Relaxed point defects in MgHg2Cd2Te5 (I-4m2)

Each is one defect in a periodic cell, named by the atoms that it adds and removes. Nearby atoms may have rearranged, and its site needn't be the most stable one. Unless it was free, the lattice is the bulk crystal's, which may come from another functional.

One Te vacancy (Cd10Hg10Mg5Te24, charge -2), relaxed in r2SCAN+rVV10:
49
Lattice="9.2116 4.6058 0 4.6058 -9.2116 0 2.3029 2.3029 -16.217" pbc="T T T"
Mg 6.942 -6.866 -16.108
Mg 6.932 -2.325 -16.132
Mg 11.505 -2.272 -16.137
Mg 11.474 2.252 -16.107
Te 11.585 -4.621 -14.636
Te 6.857 0.022 -14.63
Te 11.526 4.603 -14.6
Te 6.976 -4.579 -14.465
Te 11.464 -0.029 -14.456
Cd 9.345 -4.784 -12.88
Cd 4.574 -0.136 -12.862
Cd 9.097 0.188 -12.87
Cd 9.27 4.738 -12.87
Cd 13.83 0.001 -12.78
Te 4.847 -2.332 -11.168
Te 13.592 -2.277 -11.176
Te 4.607 2.171 -11.226
Te 9.214 2.442 -11.218
Hg 10.545 -3.169 -10.923
Hg 7.903 -1.449 -10.925
Hg 6.79 -6.788 -9.629
Hg 11.637 2.204 -9.624
Hg 6.902 2.305 -9.353
Te 6.941 -4.315 -8.308
Te 11.446 -0.273 -8.313
Te 11.484 -4.384 -8.163
Te 6.933 -0.216 -8.16
Te 2.306 0.014 -8.066
Hg 4.587 -4.614 -6.796
Hg 9.134 -4.645 -6.61
Hg 9.265 0.032 -6.584
Hg 4.666 -0.043 -6.476
Hg 9.15 4.63 -6.495
Te 4.603 -6.824 -4.862
Te 4.569 -2.397 -4.843
Te 9.213 -2.311 -4.838
Te 4.627 2.315 -4.831
Te 9.2 2.294 -4.815
Cd 6.903 -6.886 -3.242
Cd 2.291 -2.338 -3.179
Cd 6.898 -2.315 -3.25
Cd 11.512 -2.283 -3.22
Cd 6.912 2.34 -3.169
Te 2.279 0.018 -1.555
Te 6.915 -4.6 -1.518
Te 11.537 -4.558 -1.477
Te 6.914 -0.014 -1.543
Te 11.499 -0.025 -1.456
Mg 4.595 0.003 -0.006

One Te vacancy (Cd10Hg10Mg5Te24, charge +1, atomic moments summing to 0.6 μB), relaxed in r2SCAN+rVV10:
49
Lattice="9.2116 4.6058 0 4.6058 -9.2116 0 2.3029 2.3029 -16.217" pbc="T T T"
Mg 11.532 -2.31 -16.211
Te 6.91 -4.612 -14.726
Te 11.514 -4.619 -14.691
Te 6.928 -0.006 -14.665
Te 11.535 0.002 -14.689
Te 11.501 4.61 -14.674
Cd 9.189 -4.619 -13.118
Cd 4.607 -0.002 -13.088
Cd 9.248 -0.013 -13.068
Cd 13.854 0.008 -13.107
Cd 9.192 4.603 -13.068
Te 9.291 -2.341 -11.464
Te 13.754 -2.279 -11.464
Te 9.214 2.296 -11.457
Te 4.524 -2.317 -11.448
Te 4.687 2.316 -11.447
Hg 6.908 -1.786 -10.193
Hg 2.312 1.777 -10.181
Hg 11.524 -2.303 -9.694
Hg 6.978 2.207 -9.749
Hg 11.449 2.402 -9.746
Te 11.461 -4.654 -8.184
Te 11.577 0.047 -8.181
Te 6.959 -0.04 -8.061
Te 2.264 0.037 -8.046
Hg 4.62 -0.017 -6.519
Hg 9.324 0.04 -6.488
Hg 9.105 4.556 -6.488
Hg 4.064 -4.615 -6.003
Hg 9.777 -4.617 -5.992
Te 4.614 -7.005 -4.766
Te 4.637 -2.235 -4.762
Te 9.2 -2.219 -4.777
Te 4.578 2.213 -4.769
Te 9.207 2.3 -4.81
Cd 2.291 -2.275 -3.17
Cd 6.913 2.265 -3.165
Cd 6.902 -6.894 -3.116
Cd 6.925 -2.33 -3.112
Cd 11.509 -2.3 -3.137
Te 11.503 -4.627 -1.562
Te 11.512 0.02 -1.555
Te 6.913 -4.612 -1.508
Te 2.302 -0.003 -1.529
Te 6.921 -0.011 -1.526
Mg 4.591 -4.588 -0.009
Mg 4.612 -0.016 -0.003
Mg 9.223 0.006 0.002
Mg 9.198 4.584 -0.026

One interstitial Te atom (Cd10Hg10Mg5Te26, charge -2), relaxed in r2SCAN+rVV10:
51
Lattice="9.2116 4.6058 0 4.6058 -9.2116 0 2.3029 2.3029 -16.217" pbc="T T T"
Mg 6.856 -2.477 -16.209
Mg 6.915 2.334 -16.164
Mg 11.575 2.272 -16.183
Mg 2.432 2.289 -16.104
Te 6.69 -0.101 -14.87
Te 11.692 -0.109 -14.775
Te 11.445 -4.548 -14.687
Te 11.486 4.569 -14.63
Te 6.933 -4.668 -14.521
Cd 9.162 -0.387 -13.608
Cd 4.583 -0.087 -12.97
Cd 9.128 4.675 -12.998
Cd 9.259 -4.678 -12.862
Cd 13.827 -0.129 -12.851
Te 9.074 1.991 -12.184
Te 9.136 -2.221 -11.528
Te 4.429 -2.367 -11.355
Te 4.634 2.179 -11.346
Te 13.77 -2.379 -11.196
Hg 7.213 1.564 -10.118
Hg 10.984 2.526 -9.994
Hg 6.812 -2.481 -9.863
Hg 6.932 -7.057 -9.528
Hg 11.304 -2.124 -9.521
Te 8.639 3.807 -8.859
Te 10.465 -4.59 -8.579
Te 11.653 0.264 -8.202
Te 6.933 -4.635 -8.03
Te 6.915 -0.242 -8.039
Te 2.926 -0.107 -7.983
Hg 9.328 0.112 -6.733
Hg 4.656 -4.551 -6.447
Hg 9.724 4.555 -6.398
Hg 9.274 -4.187 -6.187
Hg 4.768 0.818 -6.22
Te 4.64 -6.973 -4.853
Te 4.663 -2.094 -4.948
Te 9.357 2.245 -4.773
Te 9.192 -1.953 -4.634
Te 9.364 -6.408 -4.36
Cd 2.496 -2.35 -3.216
Cd 11.568 -2.387 -3.208
Cd 6.782 -2.303 -3.178
Cd 6.859 -6.921 -3.146
Cd 7.198 2.279 -3.025
Te 11.536 -0.059 -1.59
Te 6.857 -4.593 -1.517
Te 11.678 -4.595 -1.463
Te 2.35 -0.028 -1.55
Te 6.93 -0.034 -1.451
Mg 9.257 -4.656 -0.126

One interstitial Te atom (Cd10Hg10Mg5Te26, charge -1, atomic moments summing to 0.6 μB), loosely relaxed in r2SCAN+rVV10:
51
Lattice="9.2116 4.6058 0 4.6058 -9.2116 0 2.3029 2.3029 -16.217" pbc="T T T"
Mg 6.957 -2.407 -16.174
Mg 2.35 2.284 -16.186
Mg 11.573 2.345 -16.194
Te 6.827 -0.007 -14.82
Te 11.694 -0.046 -14.822
Te 6.988 -4.676 -14.591
Te 11.554 -4.61 -14.64
Te 11.508 4.619 -14.623
Cd 9.263 -0.044 -13.476
Cd 13.863 -0.124 -12.996
Cd 4.635 0.034 -13.04
Cd 9.305 -4.7 -12.937
Cd 9.21 4.644 -12.936
Te 9.126 -2.185 -11.705
Te 9.376 2.117 -11.726
Te 4.602 -2.331 -11.525
Te 13.752 -2.3 -11.276
Te 4.709 2.216 -11.317
Hg 6.905 -2.49 -9.941
Hg 7.199 1.755 -9.933
Hg 11.53 2.46 -9.866
Hg 11.238 -1.903 -9.82
Hg 6.926 -6.926 -9.671
Te 10.255 -4.322 -8.665
Te 8.318 4.139 -8.66
Te 6.93 -4.604 -8.086
Te 7.052 -0.301 -8.113
Te 11.582 0.22 -8.112
Te 2.447 -0.007 -8.042
Hg 4.678 -4.61 -6.479
Hg 4.761 -0.015 -6.518
Hg 9.323 0.041 -6.501
Hg 9.307 -4.51 -6.092
Hg 9.255 4.552 -6.12
Te 4.591 -6.878 -4.755
Te 4.662 -2.3 -4.803
Te 4.665 2.265 -4.782
Te 9.214 -2.156 -4.66
Te 9.292 2.186 -4.657
Cd 6.94 -6.916 -3.216
Cd 2.435 -2.313 -3.123
Cd 6.876 -2.311 -3.1
Cd 11.53 -2.314 -3.093
Cd 6.938 2.26 -3.14
Te 6.936 -4.649 -1.527
Te 11.582 -4.649 -1.533
Te 2.32 0.022 -1.548
Te 6.94 -0.009 -1.473
Te 11.581 -0.004 -1.495
Mg 9.263 -4.68 -0.043
Mg 4.609 0.047 -0.012

One interstitial Hg atom (Cd10Hg11Mg5Te25, charge +2), loosely relaxed in r2SCAN+rVV10:
51
Lattice="9.2116 4.6058 0 4.6058 -9.2116 0 2.3029 2.3029 -16.217" pbc="T T T"
Te 11.534 4.603 -14.774
Te 6.926 -4.606 -14.734
Te 11.549 -4.623 -14.675
Te 6.904 0.011 -14.681
Te 11.542 0.004 -14.735
Cd 9.32 -0.018 -13.058
Cd 13.839 0.008 -13.13
Cd 9.138 -4.595 -13.043
Cd 4.485 0.002 -13.031
Cd 9.355 4.589 -13.042
Hg 6.909 2.278 -12.7
Te 4.643 -2.317 -11.478
Te 13.839 -2.286 -11.494
Te 9.237 -2.302 -11.444
Te 4.469 2.307 -11.297
Te 9.362 2.294 -11.306
Hg 11.552 -2.245 -9.867
Hg 6.942 -2.324 -9.847
Hg 6.538 -6.836 -9.487
Hg 11.917 2.241 -9.495
Hg 6.921 2.313 -9.452
Te 6.924 -4.512 -8.081
Te 11.537 -4.487 -8.147
Te 6.909 -0.091 -8.13
Te 11.499 -0.075 -8.084
Te 2.318 0.002 -8.102
Hg 9.263 -4.603 -6.471
Hg 9.203 4.582 -6.472
Hg 4.599 -4.612 -6.445
Hg 4.628 0.026 -6.445
Hg 9.167 0.003 -6.438
Te 4.628 -6.922 -4.867
Te 4.622 -2.296 -4.87
Te 9.242 -2.306 -4.856
Te 4.63 2.323 -4.864
Te 9.231 2.304 -4.861
Cd 6.927 -6.899 -3.252
Cd 6.927 -2.301 -3.257
Cd 2.329 -2.289 -3.249
Cd 11.544 -2.301 -3.237
Cd 6.931 2.306 -3.243
Te 6.933 -4.597 -1.608
Te 11.536 -4.612 -1.612
Te 2.321 0.012 -1.626
Te 6.939 -0.002 -1.628
Te 11.542 0.014 -1.622
Mg 4.627 -4.651 -0.11
Mg 9.237 -4.567 -0.098
Mg 0.024 0.014 -0.09
Mg 4.632 0.001 -0.135
Mg 9.239 -0.013 -0.097

Te in place of one Mg atom (Cd10Hg10Mg4Te26, charge +2), relaxed in r2SCAN+rVV10:
50
Lattice="9.2116 4.6058 0 4.6058 -9.2116 0 2.3029 2.3029 -16.217" pbc="T T T"
Mg 11.473 -2.272 -16.158
Mg 6.949 2.287 -16.15
Te 11.516 -4.596 -14.67
Te 6.916 -0.027 -14.654
Te 11.51 0.042 -14.66
Te 6.922 -4.472 -14.491
Te 11.499 4.496 -14.502
Cd 9.216 -0.001 -13.008
Cd 9.336 -4.614 -12.903
Cd 4.716 0.01 -12.924
Cd 13.702 -0.005 -12.919
Cd 9.089 4.62 -12.9
Te 4.598 -2.299 -11.356
Te 9.196 -2.28 -11.379
Te 9.228 2.282 -11.379
Te 13.814 -2.294 -11.337
Te 4.609 2.3 -11.341
Hg 6.91 -6.901 -9.698
Hg 6.909 -2.295 -9.718
Hg 11.486 -2.296 -9.725
Hg 6.937 2.312 -9.727
Hg 11.504 2.303 -9.707
Te 6.898 -4.592 -8.108
Te 11.505 -4.6 -8.12
Te 2.313 0.003 -8.11
Te 6.913 0.007 -8.118
Te 11.512 0 -8.11
Hg 4.596 -4.587 -6.492
Hg 9.204 -4.613 -6.51
Hg 4.618 -0.001 -6.508
Hg 9.209 -0.026 -6.504
Hg 9.205 4.613 -6.534
Te 4.607 -6.91 -4.877
Te 4.618 -2.288 -4.852
Te 9.198 -2.318 -4.855
Te 4.612 2.303 -4.858
Te 9.216 2.305 -4.892
Cd 6.898 -6.799 -3.303
Cd 2.294 -2.419 -3.314
Cd 11.515 -2.196 -3.312
Cd 6.935 2.175 -3.31
Cd 6.908 -2.309 -3.236
Te 11.392 -4.621 -1.719
Te 2.433 -0.005 -1.718
Te 6.939 -4.597 -1.571
Te 6.874 -0.017 -1.572
Te 11.512 -0.003 -1.556
Mg 4.627 -4.563 -0.07
Mg 9.186 -0.022 -0.072
Te 4.603 -9.194 -0.005

Te in place of one Mg atom (Cd10Hg10Mg4Te26, charge +1, atomic moments summing to 0.6 μB), loosely relaxed in r2SCAN+rVV10:
50
Lattice="9.2116 4.6058 0 4.6058 -9.2116 0 2.3029 2.3029 -16.217" pbc="T T T"
Mg 6.983 2.3 -16.152
Mg 11.52 2.319 -16.203
Mg 11.42 -2.306 -16.142
Te 11.518 4.624 -14.656
Te 11.528 -4.611 -14.632
Te 6.912 0.009 -14.627
Te 11.508 0.012 -14.644
Te 6.9 -4.368 -14.38
Cd 4.599 -0.021 -13.016
Cd 9.212 -0.014 -12.995
Cd 9.24 4.581 -13.004
Cd 9.339 -4.646 -12.881
Cd 13.672 -0.023 -12.865
Te 13.811 -2.354 -11.351
Te 9.208 -2.299 -11.357
Te 9.222 2.285 -11.379
Te 4.592 -2.286 -11.345
Te 4.611 2.248 -11.35
Hg 6.908 -6.909 -9.732
Hg 6.906 -2.312 -9.719
Hg 11.506 -2.296 -9.719
Hg 6.929 2.305 -9.737
Hg 11.494 2.31 -9.71
Te 6.908 -4.615 -8.11
Te 11.515 -4.609 -8.116
Te 2.301 0.006 -8.099
Te 6.901 0 -8.118
Te 11.521 0 -8.101
Hg 4.613 -4.619 -6.482
Hg 9.217 -4.603 -6.503
Hg 4.605 -0.01 -6.492
Hg 9.2 -0.004 -6.514
Hg 9.203 4.627 -6.5
Te 4.625 -2.312 -4.85
Te 9.172 -2.298 -4.874
Te 4.635 2.305 -4.872
Te 9.228 2.303 -4.87
Te 4.603 -6.919 -4.825
Cd 6.941 -6.881 -3.278
Cd 2.31 -2.461 -3.283
Cd 11.471 -2.262 -3.287
Cd 6.941 2.144 -3.283
Cd 6.907 -2.337 -3.209
Te 11.261 -4.663 -1.736
Te 2.538 -0.059 -1.737
Te 6.89 -4.641 -1.565
Te 11.514 -0.053 -1.539
Te 6.928 -0.048 -1.549
Te 4.586 -8.659 -0.324
Mg 4.608 -4.546 -0.01

Mg in place of one Te atom (Cd10Hg10Mg6Te24, charge +2), relaxed in r2SCAN+rVV10:
50
Lattice="9.2116 4.6058 0 4.6058 -9.2116 0 2.3029 2.3029 -16.217" pbc="T T T"
Mg 6.941 2.341 -16.183
Mg 11.509 2.331 -16.213
Te 6.952 -4.576 -14.672
Te 11.508 -4.531 -14.634
Te 6.979 0.014 -14.647
Te 11.468 0.037 -14.613
Te 11.541 4.632 -14.619
Cd 13.827 0.249 -13.154
Cd 4.67 0.089 -13.072
Cd 9.209 4.591 -13.072
Cd 9.221 -4.348 -13.002
Cd 9.217 -0.042 -12.894
Te 4.707 2.418 -11.453
Te 13.82 -2.15 -11.378
Te 9.165 2.36 -11.361
Te 4.865 -2.213 -11.273
Te 8.876 -2.273 -11.182
Hg 2.444 1.823 -10.04
Hg 11.56 2.502 -9.977
Hg 11.297 -2.34 -9.911
Mg 4.705 -4.495 -9.678
Hg 6.89 2.042 -9.641
Hg 7.337 -4.128 -8.678
Te 6.991 -0.442 -8.398
Te 11.444 -4.669 -8.247
Te 11.583 0.05 -8.188
Te 2.322 -0.011 -8.025
Hg 4.884 0.158 -6.722
Hg 9.072 4.637 -6.586
Hg 8.705 0.321 -6.425
Hg 9.612 -4.509 -6.151
Hg 4.16 -4.506 -6.026
Te 4.662 -6.94 -4.857
Te 4.693 -2.097 -4.856
Te 9.255 -2.112 -4.881
Te 4.62 2.28 -4.883
Te 9.276 2.434 -4.802
Cd 6.949 -6.896 -3.165
Cd 2.43 -2.281 -3.162
Cd 6.985 -2.297 -3.188
Cd 11.555 -2.273 -3.199
Cd 6.925 2.331 -3.197
Te 6.954 -4.586 -1.578
Te 11.537 -4.573 -1.58
Te 6.918 0.033 -1.574
Te 11.527 0.022 -1.56
Te 2.338 0.019 -1.544
Mg 4.624 -9.189 -0.002
Mg 4.639 -4.578 -0.021
Mg 9.252 -4.545 -0.002

Mg in place of one Te atom (Cd10Hg10Mg6Te24, charge +4), relaxed in r2SCAN+rVV10:
50
Lattice="9.2116 4.6058 0 4.6058 -9.2116 0 2.3029 2.3029 -16.217" pbc="T T T"
Te 6.828 -4.575 -14.802
Te 11.567 -4.579 -14.8
Te 6.806 0.007 -14.803
Te 11.564 -0.015 -14.754
Te 11.512 4.582 -14.755
Cd 9.199 -5.058 -13.538
Cd 9.17 0.469 -13.53
Cd 9.224 4.515 -13.161
Cd 13.817 0.035 -13.098
Cd 4.565 0.057 -13.116
Te 13.937 -2.333 -11.596
Te 4.64 -2.272 -11.502
Te 4.512 2.336 -11.461
Te 9.197 2.287 -11.448
Hg 6.833 2.247 -10.013
Hg 11.537 2.444 -9.96
Hg 6.87 -7.016 -9.773
Hg 12.172 -2.378 -9.577
Hg 6.412 -2.255 -9.419
Te 6.93 -4.657 -8.181
Te 11.404 -4.683 -8.153
Te 11.451 0.023 -8.224
Te 2.284 -0.045 -8.146
Te 6.971 0.112 -8.15
Mg 9.96 -2.315 -7.54
Hg 4.61 -0.018 -6.559
Hg 4.588 -4.626 -6.522
Hg 9.185 4.654 -6.54
Hg 9.124 0.238 -6.299
Hg 8.954 -4.806 -6.22
Te 4.557 -2.309 -4.979
Te 4.603 -6.9 -4.937
Te 9.193 -2.281 -4.846
Te 4.607 2.142 -4.783
Te 9.227 2.466 -4.793
Cd 6.749 -2.287 -3.262
Cd 6.844 -6.942 -3.235
Cd 2.364 -2.278 -3.216
Cd 11.583 -2.301 -3.247
Cd 6.923 2.305 -3.174
Te 6.905 -4.599 -1.707
Te 11.527 0.004 -1.678
Te 11.478 -4.583 -1.647
Te 2.259 0.005 -1.611
Te 6.94 -0.029 -1.64
Mg 4.627 -4.59 -0.163
Mg 4.603 0.022 -0.161
Mg 9.167 -4.579 -0.146
Mg 9.26 -0.009 -0.115
Mg 9.152 4.583 -0.098

Mg in place of one Te atom (Cd10Hg10Mg6Te24, charge -2), relaxed in r2SCAN+rVV10:
50
Lattice="9.2116 4.6058 0 4.6058 -9.2116 0 2.3029 2.3029 -16.217" pbc="T T T"
Mg 6.876 -2.412 -16.153
Mg 11.657 -2.356 -16.157
Mg 2.373 2.212 -16.172
Mg 11.527 2.21 -16.101
Te 7.045 -0.09 -14.657
Te 7.099 4.48 -14.697
Te 6.938 -4.729 -14.596
Te 11.65 4.547 -14.567
Te 11.548 -0.086 -14.529
Cd 9.359 -1.618 -13.32
Cd 9.37 -4.346 -12.988
Cd 13.88 -0.119 -12.872
Cd 4.797 -0.005 -12.918
Cd 9.328 4.77 -12.923
Te 4.743 2.431 -11.395
Te 9.357 2.399 -11.369
Te 4.731 -2.337 -11.274
Te 13.564 -2.309 -11.161
Hg 8.074 -0.277 -11.154
Hg 9.682 -2.838 -10.199
Hg 6.884 -6.879 -9.967
Hg 11.555 2.234 -9.567
Hg 7.091 2.57 -9.633
Mg 6.92 -2.221 -9.54
Te 11.516 -0.289 -8.352
Te 6.967 -4.618 -8.11
Te 11.603 -4.307 -8.122
Te 2.384 0.062 -8.113
Te 6.881 0.128 -7.97
Hg 4.52 -4.707 -6.655
Hg 9.387 -0.033 -6.589
Hg 9.367 -4.692 -6.516
Hg 9.24 4.522 -6.515
Hg 4.565 -0.03 -6.334
Te 4.664 -6.933 -4.822
Te 4.628 -2.435 -4.832
Te 9.239 -2.343 -4.844
Te 9.298 2.23 -4.833
Te 4.62 2.312 -4.733
Cd 2.355 -2.362 -3.164
Cd 6.949 -2.412 -3.206
Cd 11.549 -2.341 -3.232
Cd 6.993 2.237 -3.212
Cd 6.901 -6.904 -3.124
Te 11.612 -4.66 -1.575
Te 7.003 -0.083 -1.578
Te 11.501 -0.073 -1.518
Te 2.375 -0.047 -1.53
Te 6.955 -4.64 -1.437
Mg 4.717 -0.117 -0.003

Mg in place of one Te atom (Cd10Hg10Mg6Te24, charge -4), loosely relaxed in r2SCAN+rVV10:
50
Lattice="9.2116 4.6058 0 4.6058 -9.2116 0 2.3029 2.3029 -16.217" pbc="T T T"
Mg 16.094 -2.281 -16.21
Te 11.445 -0.007 -14.762
Te 11.389 -4.668 -14.737
Te 11.519 4.609 -14.688
Te 6.901 -4.609 -14.641
Te 6.913 -0.04 -14.637
Cd 13.711 -0.071 -13.052
Cd 9.116 4.544 -13.148
Cd 9.232 -0.04 -12.961
Cd 9.196 -4.678 -12.885
Cd 4.594 0.013 -12.938
Te 13.82 -2.418 -11.552
Te 4.567 -2.382 -11.466
Te 9.147 -2.319 -11.37
Te 9.155 2.319 -11.426
Te 4.534 2.262 -11.276
Hg 11.564 -2.368 -9.848
Hg 11.451 2.281 -9.722
Hg 6.881 2.558 -9.643
Hg 6.737 -6.261 -9.274
Hg 7.09 -2.658 -9.137
Mg 5.047 -4.242 -8.754
Te 2.629 0.064 -8.262
Te 11.551 -0.047 -8.122
Te 7.007 0.169 -8.121
Te 11.498 -4.453 -7.939
Hg 8.454 -4.615 -7.404
Hg 9.456 4.671 -6.889
Hg 5.75 -5.037 -6.264
Hg 4.772 0.113 -6.318
Hg 9.07 -0.049 -6.236
Te 9.255 -2.486 -4.888
Te 4.599 -2.322 -4.888
Te 9.268 2.409 -4.867
Te 4.642 2.525 -4.865
Te 13.818 -2.645 -4.62
Cd 6.924 -2.257 -3.339
Cd 2.354 -2.232 -3.26
Cd 6.917 2.308 -3.284
Cd 7.012 -7.009 -3.231
Cd 11.45 -2.287 -3.178
Te 6.884 -4.604 -1.633
Te 6.931 0.003 -1.578
Te 11.55 0.045 -1.558
Te 11.478 -4.637 -1.507
Te 2.315 -0.035 -1.47
Mg 4.643 -4.632 -0.006
Mg 9.142 -4.646 -0.039
Mg 4.643 -0.076 -0.012
Mg 9.235 0.025 -0.041

Mg in place of one Te atom (Cd10Hg10Mg6Te24, charge +1, atomic moments summing to 0.5 μB), loosely relaxed in r2SCAN+rVV10:
50
Lattice="9.2116 4.6058 0 4.6058 -9.2116 0 2.3029 2.3029 -16.217" pbc="T T T"
Mg 6.937 -6.875 -16.203
Mg 6.951 -2.247 -16.213
Mg 6.923 2.341 -16.194
Te 6.976 -4.56 -14.658
Te 11.48 -4.538 -14.642
Te 6.973 0.038 -14.608
Te 11.435 0.051 -14.621
Te 11.567 4.625 -14.619
Cd 13.811 0.273 -13.186
Cd 9.205 4.475 -13.117
Cd 4.664 0.079 -13.005
Cd 9.231 -4.404 -12.926
Cd 9.216 -0.128 -12.844
Te 13.729 -2.21 -11.546
Te 4.726 2.39 -11.36
Te 4.904 -2.247 -11.261
Te 9.179 2.311 -11.344
Te 8.869 -2.32 -11.117
Hg 6.907 -7.135 -10.047
Hg 11.593 2.518 -9.992
Hg 11.316 -2.455 -9.91
Mg 4.7 -4.607 -9.762
Hg 6.947 2.128 -9.501
Hg 7.094 -4.541 -8.38
Te 6.983 -0.411 -8.366
Te 11.586 0.041 -8.239
Te 11.568 -4.632 -8.123
Te 2.416 0.083 -8.123
Hg 4.921 0.28 -6.664
Hg 9.28 4.637 -6.574
Hg 9.155 -4.398 -6.542
Hg 8.734 0.177 -6.365
Hg 4.189 -4.483 -6.101
Te 4.71 -6.896 -4.862
Te 4.694 -2.077 -4.888
Te 4.666 2.432 -4.912
Te 9.31 -2.157 -4.828
Te 9.295 2.4 -4.839
Cd 7.018 -6.863 -3.206
Cd 2.418 -2.265 -3.184
Cd 6.989 -2.262 -3.216
Cd 11.61 -2.262 -3.186
Cd 6.941 2.367 -3.234
Te 6.944 -4.557 -1.586
Te 11.549 -4.563 -1.56
Te 2.327 0.044 -1.567
Te 11.545 0.045 -1.555
Te 6.903 0.068 -1.585
Mg 9.243 -4.54 -0.003
Mg 9.201 0.036 -0.017

Mg in place of one Te atom (Cd10Hg10Mg6Te24, charge -1, atomic moments summing to 0.6 μB), relaxed in r2SCAN+rVV10:
50
Lattice="9.2116 4.6058 0 4.6058 -9.2116 0 2.3029 2.3029 -16.217" pbc="T T T"
Mg 6.864 -2.351 -16.166
Mg 11.636 -2.34 -16.207
Mg 2.374 2.248 -16.15
Mg 7.004 2.168 -16.172
Mg 11.485 2.196 -16.099
Te 7.081 4.519 -14.707
Te 6.943 -4.655 -14.574
Te 11.589 4.546 -14.593
Te 7.037 -0.106 -14.54
Te 11.535 -0.121 -14.511
Cd 9.294 -1.483 -13.263
Cd 9.365 -4.439 -13.052
Cd 13.875 -0.104 -12.87
Cd 4.696 -0.019 -12.937
Cd 9.308 4.689 -12.899
Te 9.275 2.233 -11.454
Te 4.71 2.379 -11.423
Te 4.655 -2.319 -11.292
Te 13.653 -2.322 -11.182
Hg 10.647 -3.143 -10.865
Hg 8.835 -0.679 -10.514
Hg 6.945 -6.877 -9.887
Hg 7.064 2.465 -9.696
Hg 11.43 2.29 -9.611
Mg 6.71 -2.186 -9.479
Te 11.491 -0.239 -8.349
Te 11.514 -4.36 -8.21
Te 6.946 -4.575 -8.131
Te 2.321 0.071 -8.105
Te 6.829 0.132 -7.951
Hg 4.487 -4.615 -6.635
Hg 9.373 0.003 -6.551
Hg 9.316 -4.64 -6.52
Hg 9.173 4.644 -6.514
Hg 4.492 0.01 -6.311
Te 9.238 2.301 -4.863
Te 4.63 -6.863 -4.829
Te 4.578 -2.39 -4.814
Te 9.213 -2.31 -4.845
Te 4.607 2.358 -4.744
Cd 6.919 -2.391 -3.214
Cd 2.277 -2.345 -3.162
Cd 11.522 -2.316 -3.224
Cd 6.967 2.258 -3.191
Cd 6.89 -6.909 -3.134
Te 11.621 -4.624 -1.567
Te 6.96 -0.073 -1.565
Te 6.93 -4.627 -1.458
Te 11.471 -0.054 -1.503
Te 2.37 -0.039 -1.509

Mg in place of one Te atom (Cd10Hg10Mg6Te24, charge -3, atomic moments summing to 0.6 μB), relaxed in r2SCAN+rVV10:
50
Lattice="9.2116 4.6058 0 4.6058 -9.2116 0 2.3029 2.3029 -16.217" pbc="T T T"
Mg 11.496 6.9 -16.211
Te 11.452 -4.663 -14.703
Te 6.896 -4.622 -14.65
Te 6.901 -0.057 -14.663
Te 11.494 0.011 -14.726
Te 11.53 4.587 -14.661
Cd 9.161 4.564 -13.07
Cd 13.749 -0.061 -12.998
Cd 9.215 0.009 -13.012
Cd 9.202 -4.679 -12.94
Cd 4.614 -0.03 -12.936
Te 13.86 -2.398 -11.458
Te 4.672 -2.381 -11.359
Te 9.237 -2.287 -11.437
Te 9.205 2.304 -11.382
Te 4.535 2.249 -11.322
Hg 11.575 -2.292 -9.79
Hg 11.519 2.226 -9.679
Hg 6.884 2.539 -9.71
Hg 6.893 -6.377 -9.302
Hg 7.221 -2.516 -9.31
Mg 5.288 -4.299 -8.75
Te 2.376 0.018 -8.196
Te 6.955 0.18 -8.137
Te 11.232 -4.479 -7.997
Te 11.773 -0.055 -8.016
Hg 8.215 -4.38 -7.37
Hg 9.172 4.581 -6.775
Hg 4.63 0.128 -6.409
Hg 9.078 -0.042 -6.291
Hg 5.801 -4.955 -6.031
Te 9.236 -2.485 -4.945
Te 4.613 -2.301 -4.916
Te 4.609 2.536 -4.939
Te 9.237 2.366 -4.847
Te 13.789 -2.589 -4.68
Cd 2.371 -2.263 -3.273
Cd 6.935 -2.269 -3.331
Cd 6.848 2.282 -3.304
Cd 7.016 -7.015 -3.249
Cd 11.415 -2.322 -3.205
Te 6.902 -4.616 -1.635
Te 6.925 -0.007 -1.589
Te 11.538 0.017 -1.595
Te 11.487 -4.659 -1.532
Te 2.318 -0.041 -1.502
Mg 4.634 -4.651 -0.034
Mg 9.165 -4.637 -0.018
Mg 4.638 -0.067 -0.01
Mg 9.235 0.022 -0.049

Hg in place of one Te atom (Cd10Hg11Mg5Te24, charge -2), relaxed in r2SCAN+rVV10:
50
Lattice="9.2116 4.6058 0 4.6058 -9.2116 0 2.3029 2.3029 -16.217" pbc="T T T"
Mg 11.532 2.334 -16.15
Mg 11.474 6.872 -16.165
Mg 6.985 -2.353 -15.973
Mg 11.427 -2.258 -15.978
Te 6.755 0.121 -14.647
Te 7.087 4.476 -14.645
Te 11.522 4.609 -14.553
Te 6.902 -4.75 -14.468
Te 11.522 0.136 -14.451
Hg 9.251 -2.305 -13.579
Cd 9.398 -5.114 -12.988
Cd 9.027 0.522 -12.955
Cd 4.546 -0.141 -12.796
Cd 9.298 4.781 -12.799
Cd 13.829 0.001 -12.719
Te 4.93 -2.332 -11.127
Te 13.502 -2.259 -11.116
Te 4.601 2.115 -11.093
Te 9.254 2.537 -11.091
Hg 10.325 -3.256 -10.769
Hg 7.997 -1.226 -10.814
Hg 6.695 -6.774 -9.589
Hg 11.752 2.176 -9.564
Hg 6.935 2.323 -9.231
Te 11.465 -0.289 -8.261
Te 6.936 -4.32 -8.246
Te 11.498 -4.361 -8.08
Te 6.941 -0.198 -8.057
Te 2.303 0.005 -8.037
Hg 4.598 -4.652 -6.721
Hg 9.136 -4.663 -6.557
Hg 9.307 0.035 -6.521
Hg 4.641 -0.033 -6.431
Hg 9.166 4.6 -6.431
Te 4.581 -6.849 -4.801
Te 4.591 -2.402 -4.82
Te 9.238 -2.322 -4.8
Te 4.6 2.312 -4.781
Te 9.217 2.283 -4.751
Cd 6.877 -6.862 -3.194
Cd 2.331 -2.358 -3.151
Cd 6.92 -2.346 -3.229
Cd 6.895 2.34 -3.151
Cd 11.502 -2.296 -3.133
Te 2.239 0.016 -1.562
Te 6.958 -0.029 -1.559
Te 6.899 -4.595 -1.451
Te 11.426 -4.593 -1.432
Te 11.585 -0.017 -1.41
Mg 4.599 -0.001 -0.115
